Relaxed structures from a DFT study of a free-standing (110) film of 8 cation layers cut from polar orthorhombic (Pca21) ZrO2; polar axis c, with 1 × (O replaced by 2 Cl) on each face per 37 Å² cell

They can include metastable forms, forms that only their symmetry keeps from distorting, and reference structures, such as a clean host or a free molecule. Many lattices were held, and may come from another functional. Learned potentials proposed many of the starting structures, and made any amorphous part.

A film (4 Cl, 30 O and 16 Zr atoms), relaxed in r2SCAN+rVV10:
50
Lattice="5.0847 0 0 0 7.3097 0 0 0 31.4" pbc="T T F"
Cl 1.098 3.233 7.014
Cl 3.203 0.764 8.433
O 5.052 5.368 9.181
Zr 1.221 3.66 9.348
O 2.403 5.38 9.445
Zr 1.157 6.992 9.562
O 0.527 1.702 9.859
O 3.003 3.192 10.392
Zr 3.786 5.234 10.898
Zr 3.903 1.55 11.082
O 2.526 7.23 11.227
O 0.371 3.971 11.322
O 5.068 6.896 11.293
O 0.021 1.741 12.763
O 3.008 4.747 12.754
O 2.569 1.948 12.924
Zr 1.301 0.057 13.014
Zr 1.265 3.603 13.127
O 0.537 5.567 13.628
O 3.104 7.074 14.108
Zr 3.814 1.735 14.624
Zr 3.81 5.265 14.724
O 0.003 3.41 14.841
O 0.57 0.646 14.955
O 2.546 3.574 15.003
O 3.111 1.186 16.446
O 0.003 5.569 16.398
O 2.544 5.731 16.558
Zr 1.267 3.876 16.675
Zr 1.271 0.096 16.776
O 0.56 2.068 17.291
O 3.079 3.574 17.77
Zr 3.805 5.537 18.274
Zr 3.842 1.775 18.385
O 0.025 7.193 18.475
O 2.563 0.089 18.637
O 0.464 4.393 18.646
O 2.523 2.243 20.105
O 2.911 5.167 20.079
O 5.066 1.91 20.175
Zr 1.358 0.278 20.317
Zr 1.241 3.904 20.502
O 0.457 5.947 21.006
O 3.067 0.127 21.537
Zr 3.698 2.146 21.837
O 4.943 3.759 21.957
Zr 3.761 5.477 22.053
O 2.508 3.77 22.219
Cl 0.655 1.063 22.97
Cl 3.629 5.911 24.386
